Relaxed structures: amorphous Si50B45Li5 oxide

A learned potential made each cell by melting and quenching, and DFT then relaxed it at 0 K.

A cell of the glass, with its volume free (B16Li2O61Si18), relaxed in r2SCAN+rVV10:
97
Lattice="11.2893 0 0 0 11.2893 0 0 0 11.2893" pbc="T T T"
B 1.13 1.49 0.044
Si 9.326 3.212 0.01
O 7.799 3.708 0.126
O 5.176 1.781 0.203
Si 1.836 4.228 0.18
Si 4.656 7.924 0.303
O 8.915 7.993 0.268
O 3.434 4.278 0.36
O 1.588 0.351 0.642
O 1.398 2.713 0.6
B 4.326 5.247 0.683
O 3.941 6.554 0.792
O 5.613 4.902 0.915
O 1.162 5.347 1.142
Si 6.862 4.043 1.392
O 9.848 2.936 1.529
O 5.194 8.752 1.605
Si 5.358 1.601 1.791
Li 8.947 7.667 1.973
O 5.743 0.066 2.137
Si 1.777 11.042 2.126
O 6.484 2.682 2.2
O 0.639 9.935 2.342
O 3.221 10.344 2.316
O 7.705 4.999 2.417
O 11.273 7.392 2.443
Si 4.808 10.066 2.442
O 3.963 1.926 2.523
Si 0.451 5.848 2.493
B 10.149 3.562 2.699
O 10.453 4.902 2.724
O 1.613 0.95 3.213
Si 11.245 8.804 3.236
O 9.642 9.134 3.416
O 2.257 3.538 3.548
Si 2.774 2.011 3.595
B 7.314 5.623 3.555
O 1.378 5.666 3.825
O 10.148 2.836 3.863
O 8.165 6.593 4.047
O 5.117 9.765 4.029
B 1.415 4.352 4.237
O 6.11 5.395 4.153
O 7.665 10.523 4.57
O 0.656 8.733 4.702
Si 8.954 9.612 4.835
O 5.27 3.392 4.988
O 3.31 1.657 5.073
B 10.776 3.029 5.076
Si 6.129 10.558 5.09
O 5.784 0.835 5.197
O 0.575 3.859 5.193
B 5.631 4.672 5.226
B 8.076 7.042 5.367
O 8.44 8.306 5.635
Li 4.302 8.669 5.565
Si 4.778 2.011 5.668
O 10.142 10.279 5.72
Si 0.109 9.317 6.147
O 10.317 2.333 6.151
O 7.619 6.223 6.347
O 5.851 9.615 6.366
O 5.481 5.261 6.457
O 1.317 10.041 6.948
B 6.41 6.123 7.016
O 10.834 8.103 7.042
O 4.68 2.224 7.249
O 3.745 9.038 7.326
B 10.569 2.428 7.494
B 5.049 9.83 7.611
O 4.716 11.218 7.684
O 11.038 3.591 8.043
B 4.545 1.173 8.132
O 6.111 6.789 8.138
Si 2.325 9.348 8.059
O 10.293 1.359 8.296
Si 11.244 7.665 8.566
O 1.551 8.035 8.623
O 11.03 6.073 8.661
O 5.727 9.335 8.752
Si 6.509 7.991 9.189
Si 11.235 4.619 9.269
O 8.098 8.147 9.283
O 2.622 10.358 9.299
O 4.252 1.558 9.402
B 10.485 1.479 9.655
O 10.402 8.387 9.711
O 1.423 4.492 9.931
O 0.453 1.354 10.155
B 9.11 8.162 10.284
B 3.447 10.047 10.34
O 9.431 1.823 10.468
O 10.183 4.316 10.481
B 4.54 0.991 10.589
O 5.873 7.555 10.624
O 3.5 8.776 10.836
O 4.232 10.995 10.955

A cell of the glass, with its volume free (B16Li2O61Si18), relaxed in r2SCAN+rVV10:
97
Lattice="10.8577 0 0 0 10.8577 0 0 0 10.8577" pbc="T T T"
B 4.844 6.596 0.211
O 0.835 0.32 0.401
O 3.45 0.53 0.363
B 6.86 5.177 0.368
O 5.524 5.411 0.364
B 4.795 0.332 0.577
B 8.739 6.733 0.731
Si 2.218 10.391 0.71
O 0.626 2.974 0.765
O 3.971 7.051 1.145
O 7.659 5.972 1.176
O 5.432 1.055 1.54
O 9.729 7.063 1.595
O 3.963 3.166 2.079
Si 0.718 3.809 2.148
O 2.111 4.645 2.134
Li 9.31 8.915 2.209
O 10.357 4.828 2.261
O 2.279 10.101 2.3
B 3.422 4.375 2.362
B 3.881 6.683 2.46
O 7.482 8.687 2.586
Si 4.646 1.867 2.72
B 10.116 6.156 2.744
O 4.191 5.402 2.856
Li 7.333 6.883 2.905
B 2.344 0.241 3.251
O 3.574 7.65 3.342
B 7.271 9.774 3.306
O 3.473 0.99 3.421
O 0.817 2.729 3.354
O 0.409 6.769 3.399
O 8.348 10.675 3.518
O 8.922 6.134 3.675
O 5.725 2.304 3.831
O 6.053 10.099 3.902
O 1.203 0.476 3.976
B 0.409 1.594 3.985
O 10.047 1.538 4.59
Si 8.787 0.588 4.89
Si 3.492 7.953 4.918
Si 0.786 6.715 4.954
O 3.79 9.523 5.165
Si 8.844 6.279 5.273
Si 5.29 10.114 5.321
Si 6.071 1.979 5.376
O 1.425 5.275 5.398
O 1.964 7.745 5.408
O 7.628 1.56 5.485
O 7.416 7.037 5.548
O 4.708 7.124 5.645
O 10.236 7.006 5.763
O 5.178 0.736 5.911
O 9.125 10.232 5.925
O 8.733 4.854 6.05
O 5.575 3.202 6.299
Si 6.115 7.566 6.361
O 6.129 9.185 6.357
Si 1.922 4.733 6.838
O 1.346 3.229 6.967
O 1.623 0.652 7.057
O 3.542 4.685 7.052
B 8.606 4.783 7.407
Si 9.582 9.827 7.415
Si 4.535 3.48 7.517
O 0.326 9.589 7.508
B 1.472 10.301 7.668
Si 1.95 2.017 7.849
O 6.114 7.048 7.893
O 8.969 8.421 7.939
O 3.555 2.259 7.973
O 8.045 3.678 7.954
O 1.259 5.629 8.002
O 8.996 5.81 8.21
O 9.106 0.185 8.365
O 2.436 9.874 8.542
B 1.27 6.793 8.697
O 5.503 3.792 8.78
Si 9.401 7.193 8.9
O 2.404 7.526 8.867
B 5.937 7.772 9.049
Si 7.02 3.372 9.161
O 1.188 1.987 9.273
O 0.113 7.258 9.253
O 6.663 8.902 9.261
O 7.186 1.783 9.404
B 2.368 8.794 9.398
Si 8.449 0.804 9.701
O 5.048 7.365 9.981
B 6.619 9.86 10.234
O 8.635 7.25 10.327
O 9.617 1.623 10.443
O 7.439 4.192 10.499
Si 0.363 1.748 10.637
O 7.801 10.472 10.6
O 2.274 9.003 10.738
O 5.4 10.222 10.7

A cell of the glass, with its volume free (B17LiO64Si19), relaxed in r2SCAN+rVV10:
101
Lattice="11.3205 0 0 0 11.3205 0 0 0 11.3205" pbc="T T T"
O 6.52 3.312 0.137
O 9.117 5.208 0.37
O 7.704 7.151 0.596
O 5.262 8.267 0.707
Li 8.686 3.157 0.832
Si 5.917 4.619 0.892
B 8.062 5.89 0.955
O 5.16 1.372 1.128
B 3.351 4.308 1.053
O 0.922 9.179 1.18
O 3.048 7.674 1.403
O 10.048 2.297 1.532
B 4.173 8.434 1.51
O 2.182 4.567 1.617
O 4.566 4.331 1.729
O 7.215 5.131 1.758
Si 1.593 8.023 2.097
O 0.762 6.651 2.193
O 4.19 9.454 2.413
O 1.255 2.046 2.533
Si 11.037 2.616 2.69
Si 1.22 5.188 2.744
Si 5.019 1.333 2.765
O 11.267 4.245 2.931
B 2.108 1.166 3.087
O 3.457 1.482 3.131
B 5.259 9.899 3.13
O 5.54 11.204 3.223
O 6.025 2.363 3.525
O 1.701 8.625 3.574
O 1.601 11.311 3.597
O 6.105 8.988 3.738
O 2.15 5.315 4.081
O 10.587 2.108 4.201
O 8.251 2.388 4.417
B 6.916 2.656 4.549
B 7.074 9.466 4.539
Si 1.681 9.96 4.454
O 8.342 8.947 4.845
B 9.509 2.361 4.977
O 3.085 10.003 5.244
O 7.149 10.711 5.21
B 1.91 5.305 5.415
B 8.436 10.229 5.433
O 0.469 9.744 5.516
O 6.436 3.268 5.677
O 0.688 5.765 5.842
O 9.448 10.893 5.976
O 9.771 2.565 6.337
O 2.865 4.791 6.28
B 3.496 9.965 6.515
Si 10.927 10.585 6.57
O 4.838 9.779 6.701
O 0.314 0.681 6.793
O 1.142 3.057 6.858
B 6.852 3.786 6.873
O 7.776 4.785 6.967
Si 11.147 2.171 7.135
B 0.164 6.067 7.063
Si 2.592 3.59 7.337
O 10.151 5.866 7.258
O 3.786 2.478 7.367
O 7.97 7.342 7.607
O 2.646 10.118 7.599
O 5.751 0.729 7.704
Si 8.638 5.877 7.777
Si 5.606 10.466 7.949
O 6.254 3.308 8.018
O 0.978 6.553 8.037
O 7.044 9.765 8.043
O 10.686 9.874 8.003
Si 5.134 2.136 8.21
O 10.805 2.233 8.716
Si 7.599 8.423 8.75
O 2.488 4.075 8.855
O 3.008 7.983 9.055
Si 3.133 9.609 9.087
O 8.959 0.177 9.309
O 4.656 10.157 9.26
O 8.592 5.648 9.409
Si 1.688 7.071 9.371
Si 9.849 10.154 9.371
B 10.068 2.913 9.611
O 8.902 8.861 9.6
O 6.44 7.864 9.715
O 4.891 1.969 9.813
B 8.347 1.135 10.044
O 10.379 4.2 9.956
B 2.662 4.628 10.073
O 8.907 2.397 10.173
O 0.64 7.993 10.186
B 9.382 5.065 10.347
O 2.15 5.864 10.331
O 2.178 10.131 10.29
O 7.138 0.908 10.649
O 10.869 10.337 10.602
Si 0.836 9.431 10.921
O 3.384 3.979 11.034
Si 5.878 1.854 11.093
O 5.623 5.798 11.129
Si 6.232 7.304 11.197

A cell of the glass, with its volume free (B16Li2O61Si18), relaxed in r2SCAN+rVV10:
97
Lattice="10.7389 0 0 0 10.7389 0 0 0 10.7389" pbc="T T T"
Si 9.649 1.89 0.022
O 9.987 3.461 0.145
O 6.818 7.28 0.086
Si 5.303 10.392 0.146
O 8.369 5.188 0.337
B 1.401 0.742 0.512
O 1.94 10.233 0.59
B 9.572 4.647 0.711
O 2.168 5.508 0.825
O 2.096 1.82 0.929
O 8.774 8.774 0.951
Si 7.264 6.1 1.124
O 8.717 1.469 1.257
O 4.027 3.477 1.324
O 5.922 5.287 1.431
O 6.568 2.719 1.513
O 10.416 5.346 1.524
O 5.279 0.049 1.698
Si 5.482 3.819 1.933
Si 2.782 2.737 2.036
Si 1.198 5.239 2.069
O 7.876 6.841 2.447
Si 7.909 2.248 2.473
Si 8.344 8.397 2.51
O 1.666 3.783 2.615
O 8.335 3.892 2.749
O 7.078 9.314 2.906
Si 6.144 10.629 3.049
O 1.472 6.396 3.152
O 3.34 1.889 3.293
O 7.038 1.18 3.399
O 5.314 3.914 3.553
B 9.323 3.559 3.666
O 9.463 8.622 3.66
O 9.29 2.199 3.782
O 10.146 4.491 4.237
O 5.131 10.34 4.283
B 3.211 2.178 4.63
Si 1.669 6.593 4.736
B 5.338 3.386 4.787
O 3.212 7.014 5.032
Si 10.193 8.783 5.09
O 2.02 2.055 5.212
O 0.095 10.283 5.219
O 4.343 2.617 5.326
B 0.287 4.297 5.284
O 0.648 7.724 5.253
Li 9.846 1.488 5.459
O 1.289 5.212 5.503
B 5.534 9.913 5.509
O 6.398 3.721 5.627
O 5.669 6.257 5.824
O 5.032 8.778 6.042
O 0.145 3.222 6.09
O 8.306 5.762 6.079
Si 4.429 7.295 6.053
Si 6.758 5.162 6.227
O 6.553 10.573 6.159
B 0.998 10.734 6.175
O 9.2 8.661 6.4
B 1.308 2.384 6.456
O 2.138 10.043 6.465
O 0.647 1.123 6.863
B 7.084 0.72 7.003
O 8.464 0.898 7.053
O 3.63 4.791 7.227
B 8.475 5.483 7.432
O 3.979 0.377 7.509
O 2.159 2.894 7.483
O 3.916 7.104 7.583
B 2.844 10.345 7.612
B 3.325 3.505 7.668
O 7.247 4.874 7.84
O 6.362 1.457 7.917
Si 9.484 8.774 8
B 3.68 5.852 8.073
O 9.539 5.643 8.21
B 9.149 0.729 8.27
O 4.327 2.911 8.411
O 10.692 7.75 8.356
Si 4.806 1.388 8.463
O 9.82 10.301 8.47
B 10.622 6.403 8.589
Li 7.385 3.074 8.731
O 2.403 9.875 8.794
O 8.247 8.35 8.952
O 8.952 1.689 9.249
O 0.857 5.759 9.269
O 3.463 5.698 9.404
O 4.865 0.936 10.001
Si 2.146 6.225 10.155
Si 2.668 9.271 10.268
O 2.059 7.806 10.37
O 6.771 9.923 10.39
Si 7.686 8.59 10.461
O 4.254 9.201 10.583
O 0.17 0.906 10.708

A cell of the glass, with its volume free (B16Li2O61Si18), relaxed in r2SCAN+rVV10:
97
Lattice="10.8263 0 0 0 10.8263 0 0 0 10.8263" pbc="T T T"
Si 6.412 5.824 0.049
O 4.679 9.477 0.021
O 8.001 1.343 0.069
B 10.789 7.693 0.213
O 10.117 8.828 0.471
O 0.015 0.188 0.624
O 6.999 4.459 0.669
O 2.183 1.611 0.777
Si 6.047 9.887 0.757
O 3.036 5.312 1.034
B 7.13 1.438 1.134
O 6.044 0.603 1.223
O 0.54 6.906 1.207
O 6.139 6.746 1.325
B 10.659 9.816 1.308
Li 2.464 7.23 1.684
B 1.857 2.509 1.755
B 5.554 7.755 2.003
O 7.304 2.338 2.125
Si 7.6 3.914 2.077
O 9.194 4.183 2.087
B 3.411 4.497 2.1
O 6.218 8.958 2.063
O 0.584 2.683 2.245
O 2.874 3.275 2.259
B 10.813 6.397 2.363
O 4.28 7.647 2.458
O 0.192 9.59 2.555
O 0.613 5.266 2.834
Si 10.566 3.888 2.911
O 9.728 6.955 2.935
O 4.323 4.979 2.981
O 2.316 8.652 2.989
O 6.867 4.565 3.385
B 3.63 8.531 3.358
B 1.221 9.493 3.561
O 1.78 0.002 3.901
Si 5.383 4.409 4.07
B 9.163 6.917 4.19
O 5.082 2.863 4.302
O 10.111 3.634 4.446
O 4.246 9.005 4.42
O 5.24 0.297 4.51
O 8.523 8.059 4.571
O 6.367 7.131 4.765
B 7.194 8.254 4.818
O 0.685 8.812 4.752
O 9.205 5.822 5.023
B 2.172 0.412 5.108
O 6.65 9.421 5.132
B 5.256 9.819 5.089
Si 4.64 1.6 5.157
B 9.269 4.456 5.161
O 3.03 1.464 5.35
O 5.162 5.123 5.521
O 8.424 3.821 6.03
Si 5.664 6.553 6.099
Si 0.524 9.513 6.172
O 9.967 10.339 6.332
O 1.75 10.621 6.31
O 4.729 9.832 6.54
O 7.801 1.005 6.611
O 5.149 1.741 6.725
O 4.492 7.435 6.82
B 4.333 8.738 7.225
Li 3.441 0.295 7.296
Si 9.223 0.576 7.254
B 8.047 3.943 7.329
O 6.767 6.428 7.271
O 0.649 8.489 7.422
Si 6.581 1.669 7.459
O 10.14 1.907 7.505
O 1.602 3.337 7.501
O 0.555 5.875 7.67
O 7.051 3.17 7.848
O 9.143 7.397 7.993
O 8.629 4.861 8.159
Si 10.746 7.285 8.194
Si 7.976 6.327 8.321
Si 0.54 2.428 8.402
O 3.662 9.044 8.421
Si 1.268 4.658 8.451
O 6.441 0.801 8.83
O 8.951 10.801 8.752
O 1.194 1.185 9.203
O 2.571 5.183 9.234
O 0.251 3.732 9.395
Si 7.697 0.235 9.725
O 7.435 6.515 9.837
O 0.231 7.265 9.779
Si 3.407 8.991 10.011
O 5 5.592 10.093
Si 3.439 5.864 10.388
O 2.192 9.973 10.422
O 3.085 7.463 10.499
O 7.232 9.705 10.48
Si 1.379 0.538 10.687

A cell of the glass, with its volume free (B16Li2O61Si18), relaxed in r2SCAN+rVV10:
97
Lattice="10.7997 0 0 0 10.7997 0 0 0 10.7997" pbc="T T T"
O 1.464 5.181 0.143
O 2.043 2.153 0.28
Li 0.426 6.813 0.325
O 8.388 1.05 0.501
B 7.012 1.027 0.585
O 3.745 3.723 0.663
Si 1.119 0.912 0.777
O 6.069 5.51 0.815
B 3.244 2.465 0.866
Si 2.686 4.871 1.132
O 9.12 6.214 1.115
O 5.532 8.124 1.07
O 8.99 3.539 1.346
O 3.519 6.259 1.411
O 6.416 1.903 1.461
Si 5.07 6.57 1.544
Si 9.159 1.936 1.638
O 10.699 1.488 1.671
B 9.077 7.479 1.656
O 2.097 10.771 1.696
O 3.816 1.624 1.783
O 10.283 8.15 1.797
B 3.322 0.397 2.141
Si 9.147 4.923 2.148
O 7.96 8.114 2.076
Si 6.413 8.236 2.507
O 2.229 4.359 2.603
O 10.564 4.987 2.88
O 4.089 10.384 2.934
Si 6.783 2.022 3.036
O 8.396 1.663 3.073
O 5.689 6.863 3.051
B 10.357 8.619 3.133
O 8.063 5.267 3.304
O 6.258 9.569 3.359
O 0.013 9.856 3.385
B 5.355 10.607 3.4
O 6.529 3.494 3.575
Si 1.049 4.449 3.682
O 5.826 1.005 3.862
B 7.06 4.67 4.017
O 9.977 7.718 4.065
O 0.702 2.982 4.285
B 10.705 10.606 4.541
B 1.441 1.924 4.745
O 0.885 0.693 4.815
O 1.406 5.496 4.851
O 2.745 2.055 5.091
B 9.259 7.18 5.098
O 6.606 5.192 5.188
O 4.505 3.612 5.372
O 8.017 7.67 5.402
O 9.662 10.378 5.375
B 3.728 2.606 5.85
O 9.822 6.161 5.809
Si 5.68 4.345 6.231
Si 0.609 5.991 6.18
O 1.101 7.497 6.612
O 5.931 8.723 6.651
O 8.095 1.102 6.83
Si 7.44 8.131 6.852
Si 9.126 10.661 6.878
O 6.71 3.361 6.994
O 4.008 2.16 7.108
O 4.19 10.337 7.089
O 4.939 5.366 7.238
O 0.927 4.995 7.381
O 8.437 9.291 7.391
B 5.343 9.682 7.451
Si 7.528 2.249 7.849
O 10.344 0.167 7.88
Si 3.629 0.836 7.956
O 7.422 6.95 7.967
O 2.03 0.866 8.146
O 3.266 7.305 8.108
Si 1.686 7.715 8.109
O 9.091 5.272 8.315
Si 3.986 5.877 8.425
O 8.832 2.91 8.559
B 7.876 5.806 8.56
O 1.448 9.208 8.596
O 5.971 9.991 8.632
Si 0.876 10.707 8.722
B 9.567 4.037 8.752
O 6.589 1.578 8.941
O 2.861 4.813 8.885
Si 1.22 5.065 9.111
O 0.915 6.748 9.193
B 5.781 0.479 9.396
O 4.366 0.823 9.388
O 10.777 3.996 9.382
O 7.139 5.178 9.546
O 4.971 6.201 9.687
B 6.058 5.583 10.243
O 0.558 0.134 10.292
Li 5.942 9.091 10.304
O 6.246 0.097 10.749
